Relaxed point defects in CuSi2P3 (Cc)

Each is one defect in a periodic cell, named by the atoms that it adds and removes. Nearby atoms may have rearranged, and its site needn't be the most stable one. Unless it was free, the lattice is the bulk crystal's, which may come from another functional.

One P vacancy (Cu8P23Si16, charge -3), loosely relaxed in r2SCAN:
47
Lattice="-5.2982 -5.5518 6.0208 -5.2982 5.5518 6.0208 -7.4673 -5.5518 -6.0646" pbc="T T T"
Cu -8.586 -6.404 -2.955
Si -8.589 -2.771 -2.996
P -6.373 -2.841 -2.327
P -9.628 -4.486 -1.999
Si -12.634 -2.878 -0.085
Cu -12.748 -10.235 -0.016
Si -9.687 -8.332 -0.017
Si -12.655 -6.489 0.009
Si -6.425 -2.778 -0.004
Si -9.486 -1.101 -0.03
Si -3.038 -0.958 0.014
Cu -10.44 -3.117 0.328
P -10.555 -6.423 0.653
P -7.469 -4.663 0.689
P -4.24 -2.779 0.703
P -7.369 -0.914 0.708
Si -10.548 -3.011 2.692
Cu -10.652 -6.516 2.945
Si -13.687 -4.637 2.928
Si -7.315 -4.648 2.978
Si -4.271 -2.816 3.017
Cu -7.438 -0.994 2.986
Si -10.563 0.839 2.951
Si -4.15 0.945 3.081
P -11.639 -1.05 3.629
P -8.503 -6.483 3.727
P -14.852 -6.393 3.711
P -14.87 -2.801 3.701
P -8.481 0.888 3.707
P -5.388 2.757 3.693
P -5.248 -4.664 3.773
P -11.643 -4.646 3.769
P -8.491 -2.859 3.754
P -5.31 -0.935 3.777
Si -11.595 -0.938 5.928
Cu -11.654 -4.594 6.011
Si -8.472 -2.816 6.033
Cu -8.548 0.896 5.977
P -15.88 -4.748 6.693
P -12.787 -2.766 6.665
P -9.534 -0.992 6.729
P -6.418 0.896 6.716
P -9.506 -4.678 6.802
P -6.309 -2.805 6.789
P -6.273 4.517 6.813
Si -12.809 -2.821 8.946
Cu -9.533 -0.97 8.998

One P vacancy (Cu8P23Si16, charge +1), relaxed in r2SCAN:
47
Lattice="-5.2982 -5.5518 6.0208 -5.2982 5.5518 6.0208 -7.4673 -5.5518 -6.0646" pbc="T T T"
Cu -8.587 -6.528 -3.054
Si -8.572 -2.82 -3.005
P -6.353 -2.77 -2.409
P -9.588 -4.674 -2.267
Si -3.204 -0.928 -0.055
Cu -12.787 -10.154 -0.01
Cu -9.552 -4.443 -0.044
Si -6.415 -2.727 -0.042
Si -9.482 -0.88 0.008
Si -12.522 -6.419 0.227
Si -9.696 -8.168 0.272
P -7.466 -4.651 0.707
P -10.685 -2.688 0.726
P -1.118 -0.89 0.73
P -4.267 -2.765 0.751
P -7.379 -0.904 0.755
Cu -10.697 -6.642 2.085
Si -7.38 -4.641 3.002
Si -10.671 -2.816 2.999
Cu -7.398 -0.953 3.023
Si -10.554 0.862 3.017
Si -4.21 0.903 3.048
Si -7.466 2.722 2.973
Si -13.761 -4.602 3.051
Si -4.301 -2.784 3.093
P -11.576 -4.806 3.523
P -8.627 -6.494 3.587
P -8.49 -2.787 3.724
P -11.751 -0.948 3.745
P -14.892 -6.465 3.753
P -5.298 -4.653 3.786
P -8.457 0.894 3.754
P -5.317 2.769 3.759
P -14.922 -2.751 3.885
P -5.294 -0.915 3.912
Cu -11.672 -4.654 5.812
Si -8.525 -2.74 6.035
Si -11.61 -0.948 6.032
Cu -8.533 0.944 6.004
Si -5.4 2.818 6.064
P -12.711 -2.82 6.689
P -15.959 -4.636 6.775
P -9.595 -4.618 6.752
P -6.339 -2.732 6.794
P -9.519 -0.905 6.786
P -6.42 0.93 6.819
Cu -9.553 -0.942 9.053

One P vacancy (Cu8P23Si16, charge -1), loosely relaxed in r2SCAN:
47
Lattice="-5.2982 -5.5518 6.0208 -5.2982 5.5518 6.0208 -7.4673 -5.5518 -6.0646" pbc="T T T"
Cu -8.594 -6.507 -3.065
Si -8.565 -2.805 -3.04
P -6.352 -2.768 -2.415
P -9.588 -4.651 -2.215
Si -3.201 -0.921 -0.051
Si -6.455 -2.771 -0.049
Si -9.485 -0.955 0.01
Si -9.9 -8.225 0.077
Cu -9.913 -4.837 0.091
Si -11.966 -6.213 0.224
P -7.585 -4.683 0.677
P -10.671 -2.766 0.711
P -4.278 -2.79 0.709
P -1.121 -0.89 0.728
P -7.377 -0.931 0.762
Cu -10.679 -6.45 2.554
Si -13.76 -4.606 2.972
Si -7.369 -4.631 2.967
Si -10.674 -2.791 3.007
Si -4.296 -2.776 3.032
Si -10.55 0.876 2.96
Si -4.177 0.906 3.024
Si -7.5 2.74 2.963
Cu -7.351 -0.958 3.052
P -8.597 -6.468 3.619
P -14.884 -6.471 3.746
P -11.647 -4.676 3.676
P -5.298 -4.635 3.748
P -8.477 -2.792 3.728
P -11.749 -0.925 3.73
P -8.469 0.899 3.737
P -5.333 2.755 3.742
P -14.915 -2.807 3.75
P -5.211 -0.908 3.919
Cu -11.723 -4.59 5.953
Cu -5.374 -4.587 6.024
Si -8.426 -2.714 6.041
Si -11.645 -0.961 6.017
Cu -8.49 0.931 6.005
Si -5.421 2.795 6.065
P -15.983 -4.725 6.721
P -9.565 -4.578 6.739
P -12.85 -2.764 6.694
P -6.206 -2.617 6.783
P -9.536 -0.924 6.761
P -6.345 0.853 6.768
Cu -9.557 -0.957 9.033

One P vacancy (Cu8P23Si16, charge -2, atomic moments summing to 0.6 μB), loosely relaxed in r2SCAN:
47
Lattice="-5.2982 -5.5518 6.0208 -5.2982 5.5518 6.0208 -7.4673 -5.5518 -6.0646" pbc="T T T"
Cu -8.584 -6.406 -2.957
Si -8.582 -2.781 -3
P -6.364 -2.842 -2.331
P -9.637 -4.496 -2.013
Cu -12.754 -10.251 -0.02
Si -9.691 -8.341 -0.014
Si -12.66 -6.502 0.011
Si -12.649 -2.917 -0.036
Si -6.408 -2.773 -0.013
Si -9.449 -1.117 -0.007
Si -3.031 -0.962 0.015
Cu -10.377 -3.216 0.315
P -10.564 -6.419 0.666
P -7.497 -4.632 0.69
P -4.23 -2.782 0.702
P -7.332 -0.888 0.673
Si -10.587 -2.953 2.735
Cu -10.642 -6.521 2.949
Si -13.722 -4.647 2.942
Si -10.554 0.845 2.942
Si -7.324 -4.637 2.974
Si -4.274 -2.815 3.013
Cu -7.425 -0.98 2.953
Si -4.159 0.947 3.07
P -11.656 -1.025 3.642
P -8.497 -6.474 3.733
P -14.863 -6.422 3.727
P -11.646 -4.651 3.733
P -14.871 -2.8 3.705
P -8.492 -2.829 3.722
P -8.472 0.888 3.704
P -5.365 2.762 3.721
P -5.259 -4.656 3.773
P -5.309 -0.935 3.77
Si -11.62 -0.927 5.945
Cu -11.636 -4.572 5.993
Si -8.489 -2.79 6.024
Cu -8.557 0.895 5.969
P -15.882 -4.766 6.69
P -12.782 -2.763 6.67
P -9.551 -0.973 6.742
P -6.437 0.87 6.725
P -9.499 -4.668 6.78
P -6.319 -2.818 6.777
P -6.265 4.506 6.817
Si -12.795 -2.811 8.971
Cu -9.536 -0.967 9.007

One Cu vacancy (Cu7P24Si16, charge -1), loosely relaxed in r2SCAN:
47
Lattice="-5.2982 -5.5518 6.0208 -5.2982 5.5518 6.0208 -7.4673 -5.5518 -6.0646" pbc="T T T"
Cu -8.541 -6.499 -3.11
Si -8.579 -2.799 -3.062
P -9.552 -4.639 -2.289
P -6.399 -2.809 -2.317
Si -9.637 -8.331 -0.027
Si -12.698 -6.503 -0.025
Cu -9.586 -4.6 -0.03
Si -6.429 -2.753 -0.017
Si -9.507 -0.902 -0.015
Si -3.076 -0.921 0.018
P -10.607 -6.475 0.709
P -7.45 -4.639 0.734
P -10.643 -2.753 0.7
P -4.253 -2.749 0.721
P -7.423 -0.92 0.729
P -0.984 -0.815 0.679
Cu -10.64 -6.519 2.971
Si -13.739 -4.634 2.983
Si -7.309 -4.631 3.028
Si -10.677 -2.795 2.999
Si -4.318 -2.825 3.021
Cu -7.463 -0.96 2.99
Si -10.545 0.919 2.953
Si -4.167 0.916 3.03
Si -7.487 2.76 3.007
P -14.899 -6.463 3.718
P -8.512 -6.458 3.747
P -11.657 -4.643 3.729
P -14.884 -2.794 3.68
P -8.502 -2.81 3.734
P -11.713 -0.908 3.721
P -8.476 0.918 3.74
P -5.314 2.754 3.741
P -5.329 -0.92 3.752
P -5.287 -4.599 3.894
Cu -11.703 -4.601 5.992
Si -8.523 -2.763 6.044
Si -11.593 -0.925 6.009
Cu -8.509 0.95 6.005
Si -5.372 2.828 6.051
P -16.013 -4.643 6.696
P -12.754 -2.753 6.725
P -6.335 -2.835 6.727
P -9.576 -4.648 6.764
P -9.521 -0.917 6.786
P -6.377 0.906 6.769
Cu -9.587 -0.913 9.058

One Si vacancy (Cu8P24Si15, charge -4), relaxed in r2SCAN:
47
Lattice="-5.2982 -5.5518 6.0208 -5.2982 5.5518 6.0208 -7.4673 -5.5518 -6.0646" pbc="T T T"
Cu -8.575 -6.479 -3.112
Si -8.603 -2.797 -3.022
P -9.613 -4.624 -2.299
P -6.402 -2.808 -2.3
Si -9.689 -8.313 -0.052
Cu -9.604 -4.553 -0.016
Si -6.401 -2.744 0.016
Si -2.958 -0.872 0.049
Si -12.788 -6.362 0.053
Si -9.495 -1.018 0.071
P -10.649 -6.456 0.698
P -7.452 -4.643 0.719
P -10.73 -2.721 0.725
P -4.228 -2.712 0.717
P -7.379 -0.887 0.726
Si -13.757 -4.667 2.877
Si -10.629 -2.795 2.916
Cu -10.639 -6.509 2.974
Si -7.353 -4.667 3.016
Si -4.318 -2.784 3.022
Cu -7.452 -0.965 3
Si -10.555 0.9 2.99
Si -4.251 1.006 2.994
Si -7.399 2.74 2.962
P -8.493 -6.503 3.748
P -11.676 -4.611 3.697
P -14.893 -2.813 3.678
P -11.72 -0.938 3.725
P -8.475 0.937 3.73
P -14.896 -6.469 3.788
P -5.273 -4.654 3.762
P -8.485 -2.825 3.76
P -5.321 -0.888 3.792
P -5.366 2.719 3.811
Cu -5.395 -4.698 6.042
Cu -11.691 -4.566 5.954
Si -11.582 -0.933 6.005
Cu -8.484 0.96 6.018
Si -8.509 -2.78 6.059
P -15.976 -4.672 6.73
P -9.573 -4.654 6.732
P -12.804 -2.751 6.679
P -6.303 1.102 6.736
P -6.255 4.388 6.701
P -6.33 -2.779 6.767
P -9.501 -0.92 6.755
Cu -9.566 -1.003 9.038

One Si vacancy (Cu8P24Si15, charge -3, atomic moments summing to 0.6 μB), loosely relaxed in r2SCAN:
47
Lattice="-5.2982 -5.5518 6.0208 -5.2982 5.5518 6.0208 -7.4673 -5.5518 -6.0646" pbc="T T T"
Cu -8.559 -6.478 -3.093
Si -8.592 -2.794 -3.03
P -9.604 -4.631 -2.321
P -6.4 -2.808 -2.3
Si -9.679 -8.315 -0.039
Si -12.786 -6.37 0.049
Cu -9.59 -4.589 -0.038
Si -6.409 -2.75 0.016
Si -9.488 -1.025 0.064
Si -3.014 -0.864 0.059
P -10.646 -6.461 0.701
P -7.452 -4.651 0.726
P -10.71 -2.743 0.702
P -4.239 -2.722 0.724
P -7.375 -0.89 0.725
Si -13.754 -4.673 2.877
Si -10.62 -2.812 2.901
Cu -10.651 -6.503 2.975
Si -7.364 -4.662 3.03
Si -4.312 -2.775 3.026
Cu -7.449 -0.961 2.996
Si -10.547 0.907 2.989
Si -4.261 1.02 3.032
Si -7.417 2.752 2.982
P -11.678 -4.61 3.7
P -14.886 -2.82 3.676
P -11.695 -0.946 3.704
P -8.468 0.933 3.737
P -14.892 -6.471 3.777
P -8.514 -6.497 3.755
P -5.271 -4.654 3.757
P -8.486 -2.814 3.767
P -5.322 -0.886 3.796
P -5.368 2.78 3.815
Cu -5.395 -4.716 6.035
Cu -11.692 -4.568 5.955
Si -11.593 -0.939 6.006
Cu -8.486 0.961 6.017
Si -8.507 -2.781 6.064
P -15.966 -4.679 6.725
P -12.796 -2.756 6.693
P -9.507 -0.911 6.741
P -6.306 1.08 6.737
P -6.273 4.41 6.686
P -9.594 -4.631 6.764
P -6.322 -2.788 6.758
Cu -9.556 -0.98 9.013

One interstitial P atom (Cu8P25Si16, charge +1), relaxed in r2SCAN:
49
Lattice="-5.2982 -5.5518 6.0208 -5.2982 5.5518 6.0208 -7.4673 -5.5518 -6.0646" pbc="T T T"
Si -8.546 -2.82 -3.056
Cu -8.617 -6.552 -2.975
P -9.602 -4.622 -2.291
P -6.401 -2.761 -2.25
Si -9.555 -8.225 -0.068
Si -12.737 -2.838 -0.065
Si -9.416 -0.931 -0.06
Si -12.666 -6.461 -0.048
Cu -9.598 -4.581 -0.046
Si -6.432 -2.745 0.024
Si -3.253 -0.856 -0.017
P -1.088 -1.002 0.619
P -10.602 -6.447 0.725
P -7.484 -4.632 0.729
P -10.593 -2.731 0.712
P -4.253 -2.748 0.728
P -7.384 -0.901 0.765
P -12.359 0.008 1.755
Cu -10.675 -6.5 2.972
Si -13.725 -4.669 2.972
Si -7.399 -4.619 3
Si -10.662 -2.808 3.019
Si -4.31 -2.771 3.004
Cu -7.471 -0.932 3.01
Si -4.187 0.927 3.01
Si -10.603 0.977 3.036
Si -7.532 2.745 3.048
P -14.88 -6.495 3.703
P -8.554 -6.451 3.737
P -11.669 -4.635 3.747
P -5.286 -4.648 3.658
P -14.91 -2.847 3.673
P -8.496 -2.78 3.738
P -5.342 -0.902 3.745
P -5.335 2.745 3.731
P -8.512 0.911 3.774
P -11.656 -0.968 3.889
Cu -5.268 -4.528 5.856
Cu -11.724 -4.581 5.991
Si -8.543 -2.712 6.024
Cu -8.479 0.984 6.022
Si -11.562 -0.923 6.154
P -15.789 -4.592 6.663
P -6.371 -2.725 6.717
P -9.613 -4.569 6.76
P -12.732 -2.748 6.781
P -9.465 -0.873 6.815
P -6.365 0.902 6.765
Cu -9.542 -0.993 9.055

One interstitial P atom (Cu8P25Si16, charge +3), loosely relaxed in r2SCAN:
49
Lattice="-5.2982 -5.5518 6.0208 -5.2982 5.5518 6.0208 -7.4673 -5.5518 -6.0646" pbc="T T T"
P -7.838 -4.991 -3.979
Cu -8.51 -6.765 -2.949
P -9.543 -4.584 -2.383
P -6.351 -2.756 -2.261
Si -12.633 -6.385 -0.071
Cu -9.545 -4.616 -0.104
Si -12.7 -2.819 -0.052
Si -9.588 -8.281 0.013
Si -6.429 -2.736 0.029
Si -9.439 -0.881 -0.013
Si -3.263 -0.895 -0.003
P -10.574 -6.43 0.706
P -7.453 -4.635 0.717
P -4.26 -2.773 0.75
P -10.56 -2.749 0.661
P -1.113 -0.991 0.657
P -7.381 -0.882 0.754
Si -13.81 -8.19 3.011
Cu -10.631 -6.499 2.958
Si -13.704 -4.651 2.98
Si -7.41 -4.632 3.006
Si -10.634 -2.856 2.983
Si -4.339 -2.776 3.027
Cu -7.459 -0.937 2.991
Si -10.558 0.929 3.022
Si -4.21 0.92 2.965
Si -7.49 2.737 3.036
P -8.525 -6.479 3.746
P -14.926 -6.406 3.745
P -11.644 -4.657 3.742
P -5.33 -4.636 3.736
P -8.488 -2.775 3.715
P -5.345 -0.886 3.74
P -5.289 2.779 3.737
P -14.959 -2.912 3.755
P -11.618 -0.99 3.82
P -8.477 0.905 3.768
Cu -11.705 -4.579 5.98
Cu -5.415 -4.514 5.955
Si -8.559 -2.696 6
Cu -8.483 0.984 6.011
Si -11.571 -0.933 6.098
P -15.912 -4.62 6.735
P -9.595 -4.573 6.73
P -6.39 -2.589 6.739
P -12.727 -2.758 6.77
P -9.483 -0.867 6.806
P -6.37 0.943 6.771
Cu -9.563 -0.933 9.048

One interstitial P atom (Cu8P25Si16, charge -1), loosely relaxed in r2SCAN:
49
Lattice="-5.2982 -5.5518 6.0208 -5.2982 5.5518 6.0208 -7.4673 -5.5518 -6.0646" pbc="T T T"
Cu -8.521 -6.422 -3.152
Si -8.538 -2.81 -3.083
P -9.564 -4.616 -2.31
P -6.406 -2.785 -2.241
Si -9.682 -8.352 -0.185
Si -12.66 -6.464 -0.053
Cu -9.678 -4.576 -0.051
Si -6.47 -2.75 0.018
Si -3.13 -0.915 -0.04
Si -9.531 -0.808 -0.031
P -10.602 -6.524 0.698
P -7.54 -4.656 0.674
P -10.653 -2.672 0.69
P -4.285 -2.733 0.703
P -1.058 -0.897 0.679
P -7.426 -0.927 0.754
P -9.684 0.886 1.612
Si -7.426 -4.634 2.934
Si -4.28 -2.774 2.949
Cu -10.657 -6.529 2.959
Si -13.703 -4.627 2.982
Si -10.692 -2.783 2.993
Cu -7.455 -0.922 3.034
Si -4.163 0.928 2.995
Si -7.529 2.682 3.035
P -5.327 -4.646 3.543
P -14.84 -2.722 3.548
Si -10.573 0.849 3.512
P -14.831 -6.504 3.68
P -8.532 -6.484 3.711
P -8.514 -2.789 3.705
P -5.313 -0.911 3.735
P -5.318 2.754 3.718
P -11.636 -4.646 3.751
P -11.802 -0.985 3.842
P -8.373 0.89 4.047
Cu -5.714 -4.552 5.736
P -16.282 -4.6 5.917
Cu -11.688 -4.615 6.006
Si -8.57 -2.754 6.002
Si -5.33 2.817 6.005
Si -11.678 -1.006 6.09
Cu -8.429 0.963 6.28
P -9.578 -4.64 6.739
P -12.831 -2.826 6.748
P -6.407 -2.71 6.705
P -9.564 -0.931 6.752
P -6.281 0.924 6.802
Cu -9.508 -0.982 9.004

One interstitial P atom (Cu8P25Si16, charge +2, atomic moments summing to 0.5 μB), loosely relaxed in r2SCAN:
49
Lattice="-5.2982 -5.5518 6.0208 -5.2982 5.5518 6.0208 -7.4673 -5.5518 -6.0646" pbc="T T T"
P -7.611 -5.02 -4.064
Si -8.537 -2.819 -3.071
Cu -8.581 -6.598 -2.915
P -6.379 -2.793 -2.275
P -9.636 -4.613 -2.232
Si -12.654 -6.399 -0.071
Si -9.426 -0.909 -0.056
Si -9.561 -8.245 -0.028
Cu -9.605 -4.59 0.009
Si -12.726 -2.801 -0.041
Si -6.432 -2.748 0.018
Si -3.24 -0.854 -0.003
P -1.078 -0.943 0.642
P -10.603 -6.452 0.738
P -7.471 -4.633 0.738
P -10.599 -2.71 0.712
P -4.252 -2.737 0.734
P -7.382 -0.897 0.754
Cu -10.654 -6.518 2.987
Si -13.722 -4.671 2.981
Si -7.4 -4.623 3.01
Si -10.671 -2.838 3.015
Si -4.322 -2.762 3.01
Cu -7.47 -0.942 2.995
Si -10.582 0.896 2.996
Si -4.215 0.935 3.011
Si -7.52 2.74 3.046
P -14.888 -6.49 3.704
P -5.293 -4.64 3.675
P -14.928 -2.869 3.708
P -8.511 -2.776 3.714
P -5.352 -0.89 3.736
P -5.326 2.78 3.746
P -8.538 -6.461 3.751
P -11.664 -4.663 3.751
P -8.499 0.9 3.766
P -11.652 -0.99 3.868
Cu -5.286 -4.508 5.878
Cu -11.704 -4.584 5.997
Si -8.562 -2.688 5.989
Cu -8.486 1.004 6.009
Si -11.562 -0.923 6.13
P -15.834 -4.603 6.682
P -6.39 -2.637 6.675
P -9.591 -4.555 6.76
P -12.722 -2.75 6.78
P -9.47 -0.854 6.804
P -6.375 0.942 6.771
Cu -9.543 -0.969 9.043

One interstitial Si atom (Cu8P24Si17, charge +2), relaxed in r2SCAN:
49
Lattice="-5.2982 -5.5518 6.0208 -5.2982 5.5518 6.0208 -7.4673 -5.5518 -6.0646" pbc="T T T"
Si -7.692 -4.893 -3.948
Cu -8.581 -6.702 -2.998
P -9.571 -4.62 -2.327
P -6.339 -2.729 -2.2
Si -12.651 -6.437 -0.059
Cu -9.581 -4.612 -0.072
Si -12.732 -2.814 -0.056
Si -9.597 -8.28 0.003
Si -9.451 -0.904 -0.026
Si -3.207 -0.896 -0.004
Si -6.41 -2.72 0.063
P -10.594 -6.447 0.732
P -7.475 -4.617 0.721
P -10.589 -2.748 0.682
P -1.083 -0.99 0.678
P -4.238 -2.759 0.759
P -7.398 -0.872 0.757
Si -13.796 -8.267 3.034
Cu -10.638 -6.483 2.987
Si -13.718 -4.658 2.976
Si -7.398 -4.628 2.998
Si -10.663 -2.822 2.984
Si -4.323 -2.779 3.025
Cu -7.472 -0.937 2.994
Si -4.199 0.912 2.984
Si -10.552 0.976 3.034
Si -7.482 2.758 3.03
P -8.523 -6.465 3.745
P -14.923 -6.446 3.721
P -5.305 -4.651 3.687
P -11.662 -4.632 3.745
P -14.948 -2.9 3.749
P -8.5 -2.779 3.713
P -5.351 -0.904 3.743
P -5.291 2.767 3.728
P -11.663 -0.932 3.778
P -8.464 0.924 3.768
Cu -5.354 -4.56 5.901
Cu -11.707 -4.571 5.987
Si -8.562 -2.721 5.996
Cu -8.481 0.983 6.013
Si -11.6 -0.909 6.074
P -15.901 -4.623 6.736
P -9.593 -4.597 6.74
P -6.389 -2.67 6.741
P -12.733 -2.744 6.763
P -9.5 -0.879 6.756
P -6.367 0.918 6.767
Cu -9.556 -0.96 9

One interstitial Si atom (Cu8P24Si17, charge +1, atomic moments summing to 0.3 μB), relaxed in r2SCAN:
49
Lattice="-5.2982 -5.5518 6.0208 -5.2982 5.5518 6.0208 -7.4673 -5.5518 -6.0646" pbc="T T T"
Si -7.692 -4.841 -3.935
Cu -8.566 -6.682 -3.002
P -9.561 -4.591 -2.321
P -6.331 -2.732 -2.153
Si -12.662 -6.449 -0.051
Cu -9.583 -4.617 -0.058
Si -9.582 -8.274 -0.002
Si -9.448 -0.91 -0.03
Si -3.199 -0.907 0.002
Si -6.391 -2.739 0.083
P -10.605 -6.458 0.738
P -7.47 -4.634 0.728
P -10.613 -2.747 0.669
P -1.078 -0.983 0.676
P -4.229 -2.766 0.776
P -7.397 -0.891 0.76
Si -13.753 -8.242 3.021
Cu -10.641 -6.49 2.995
Si -13.72 -4.653 2.973
Si -7.399 -4.627 3.005
Si -10.665 -2.826 2.959
Si -4.305 -2.779 3.034
Cu -7.462 -0.938 2.998
Si -4.187 0.926 2.982
Si -10.577 0.972 3.042
Si -7.489 2.748 3.017
P -8.522 -6.47 3.75
P -14.916 -6.448 3.719
P -11.666 -4.63 3.741
P -5.305 -4.645 3.697
P -14.935 -2.883 3.75
P -8.524 -2.779 3.691
P -5.339 -0.901 3.747
P -5.307 2.771 3.721
P -11.663 -0.953 3.782
P -8.478 0.92 3.759
Cu -5.364 -4.539 5.912
Si -8.568 -2.725 5.949
Cu -11.708 -4.586 5.988
Cu -8.483 0.974 6.007
Si -5.275 2.743 5.99
Si -11.592 -0.929 6.068
P -15.894 -4.618 6.732
P -9.589 -4.598 6.733
P -6.439 -2.656 6.74
P -12.74 -2.755 6.759
P -9.499 -0.893 6.755
P -6.368 0.922 6.765
Cu -9.553 -0.957 9.003

P in place of one Cu atom (Cu7P25Si16, charge +2), loosely relaxed in r2SCAN:
48
Lattice="-5.2982 -5.5518 6.0208 -5.2982 5.5518 6.0208 -7.4673 -5.5518 -6.0646" pbc="T T T"
Cu -8.534 -6.471 -3.099
Si -8.567 -2.84 -2.997
P -9.576 -4.656 -2.28
P -6.383 -2.827 -2.313
Si -12.625 -6.442 -0.062
Si -9.534 -8.282 -0.032
Cu -9.631 -4.608 -0.036
Si -6.426 -2.787 0.002
Si -9.382 -0.959 -0.028
Si -3.223 -0.924 -0.026
P -10.587 -6.496 0.73
P -7.509 -4.642 0.716
P -10.617 -2.734 0.689
P -1.139 -0.92 0.725
P -4.241 -2.81 0.752
P -7.343 -0.94 0.754
Cu -10.685 -6.521 2.972
Si -13.706 -4.642 2.995
Si -7.497 -4.638 2.998
Si -10.713 -2.788 2.985
Si -4.264 -2.745 3.05
Cu -7.457 -0.966 3
Si -10.489 0.905 3.02
Si -4.169 0.924 3.009
Si -7.491 2.739 3.007
P -14.884 -6.47 3.711
P -8.573 -6.504 3.733
P -11.645 -4.643 3.749
P -5.377 -4.644 3.716
P -14.848 -2.786 3.685
P -8.552 -2.77 3.716
P -11.716 -0.898 3.724
P -5.342 -0.895 3.749
P -5.309 2.76 3.714
P -8.432 0.902 3.795
P -5.454 -4.587 5.947
Cu -11.706 -4.602 5.993
Si -8.663 -2.747 5.995
Si -11.619 -0.903 6.023
Cu -8.452 0.939 6.035
Si -5.278 2.786 5.985
P -12.706 -2.745 6.735
P -6.515 -2.694 6.727
P -15.641 -4.654 6.784
P -9.614 -4.64 6.764
P -9.538 -0.881 6.794
P -6.35 0.924 6.787
Cu -9.57 -0.922 9.067

Cu in place of one P atom (Cu9P23Si16, charge +2), loosely relaxed in r2SCAN:
48
Lattice="-5.2982 -5.5518 6.0208 -5.2982 5.5518 6.0208 -7.4673 -5.5518 -6.0646" pbc="T T T"
Cu -8.537 -6.545 -3.055
Si -8.582 -2.826 -3.049
P -9.578 -4.705 -2.337
P -6.411 -2.853 -2.323
Cu -9.46 -4.321 -0.16
Si -12.712 -6.399 -0.009
Si -6.463 -2.773 0
Si -9.506 -0.881 -0.032
Si -3.139 -0.94 0.016
Si -9.604 -8.264 0.066
P -4.289 -2.764 0.74
P -10.681 -2.695 0.705
P -7.412 -0.909 0.709
Cu -10.593 -6.342 0.815
P -7.476 -4.705 0.751
P -1.047 -0.896 0.756
Si -7.364 -4.65 3.039
Si -13.803 -4.629 2.957
Si -10.667 -2.779 2.98
Cu -7.46 -0.979 2.952
Si -10.544 0.879 2.992
Si -4.212 0.896 3.004
Si -7.447 2.701 2.967
Si -4.308 -2.801 3.051
Cu -10.632 -6.54 3.228
P -11.674 -4.653 3.598
P -14.901 -6.482 3.706
P -8.483 -6.511 3.726
P -8.502 -2.805 3.711
P -11.719 -0.928 3.733
P -8.453 0.877 3.723
P -5.299 2.752 3.728
P -5.271 -4.673 3.76
P -14.906 -2.79 3.761
P -5.358 -0.921 3.757
Cu -11.663 -4.661 5.856
Cu -5.306 -4.606 6.025
Si -8.536 -2.75 6.014
Si -11.6 -0.963 6.023
Cu -8.583 0.963 5.959
Si -5.386 2.813 6.031
P -15.945 -4.619 6.735
P -9.578 -4.634 6.733
P -12.683 -2.835 6.687
P -6.349 -2.745 6.736
P -6.468 0.945 6.733
P -9.509 -0.898 6.757
Cu -9.553 -0.961 9.012

Cu in place of one P atom (Cu9P23Si16, charge -2), loosely relaxed in r2SCAN:
48
Lattice="-5.2982 -5.5518 6.0208 -5.2982 5.5518 6.0208 -7.4673 -5.5518 -6.0646" pbc="T T T"
Cu -8.589 -6.393 -2.975
P -6.42 -2.797 -2.278
P -9.647 -4.48 -2.249
Cu -9.418 -4.887 -0.122
Si -12.738 -2.779 -0.054
Si -9.697 -8.311 0.004
Si -12.739 -6.412 0.001
Si -6.451 -2.683 0.025
Si -9.5 -0.976 -0.004
Si -3.112 -0.886 0.038
Cu -10.626 -2.777 0.596
P -4.285 -2.712 0.741
P -7.396 -0.834 0.742
P -10.665 -6.472 0.775
P -7.415 -4.612 0.755
P -1.049 -0.933 0.793
Si -10.598 -2.905 2.82
Si -13.734 -4.563 2.947
Si -13.892 -8.219 3.018
Cu -10.707 -6.463 3.038
Si -4.316 -2.754 3.042
Cu -7.478 -0.931 3.007
Si -10.599 0.9 2.983
Si -4.251 1.005 3.04
Si -7.361 -4.597 3.056
P -14.89 -6.332 3.729
P -14.918 -2.743 3.722
P -11.689 -0.973 3.689
P -8.524 0.947 3.75
P -5.417 2.822 3.717
P -8.55 -6.429 3.764
P -11.699 -4.579 3.798
P -5.283 -4.601 3.795
P -8.51 -2.785 3.783
P -5.352 -0.867 3.78
Cu -11.703 -4.521 6.035
Si -11.599 -0.928 5.979
Cu -8.599 0.968 6.015
Cu -5.336 -4.603 6.06
Si -8.516 -2.743 6.054
P -15.947 -4.676 6.727
P -12.817 -2.712 6.726
P -6.468 0.966 6.74
P -9.579 -4.601 6.78
P -6.351 -2.73 6.796
P -9.548 -0.922 6.784
Si -12.849 -2.765 8.999
Cu -9.566 -0.914 9.043

Cu in place of one P atom (Cu9P23Si16, charge -4), loosely relaxed in r2SCAN:
48
Lattice="-5.2982 -5.5518 6.0208 -5.2982 5.5518 6.0208 -7.4673 -5.5518 -6.0646" pbc="T T T"
Cu -8.566 -6.527 -3.036
P -9.551 -4.593 -2.4
P -6.375 -2.81 -2.334
Cu -9.406 -4.527 -0.197
Cu -12.775 -10.179 -0.027
Si -12.674 -6.328 0.023
Si -12.766 -2.768 -0.022
Si -6.427 -2.712 0.005
Si -9.477 -1.216 0.029
Si -3.139 -0.868 0.025
Si -9.831 -8.236 0.113
P -10.589 -6.161 0.712
P -7.434 -4.604 0.748
Cu -10.733 -2.816 0.733
P -4.273 -2.706 0.738
P -7.38 -0.88 0.737
P -1.07 -0.938 0.742
Si -10.682 -2.838 2.9
Si -10.598 0.838 2.925
Si -13.85 -8.284 2.963
Cu -10.712 -6.428 2.975
Si -13.766 -4.605 3.001
Si -7.392 -4.579 3.034
Cu -7.455 -0.951 3.015
Si -4.194 1.008 3.016
Si -4.309 -2.76 3.051
P -8.531 0.929 3.739
P -5.409 2.793 3.736
P -14.867 -6.433 3.752
P -8.56 -6.424 3.753
P -11.725 -4.585 3.843
P -5.303 -4.612 3.766
P -14.94 -2.782 3.78
P -8.532 -2.783 3.791
P -11.713 -0.963 3.773
P -5.321 -0.848 3.785
Si -8.462 -2.724 6.047
Si -11.619 -0.895 6.046
Cu -8.608 0.96 6.006
Cu -11.756 -4.487 6.086
P -15.899 -4.808 6.681
P -6.273 -2.709 6.749
P -9.592 -4.563 6.77
P -12.893 -2.662 6.751
P -9.533 -0.935 6.787
P -6.496 0.969 6.768
Si -12.846 -2.775 9.003
Cu -9.554 -0.941 9.058
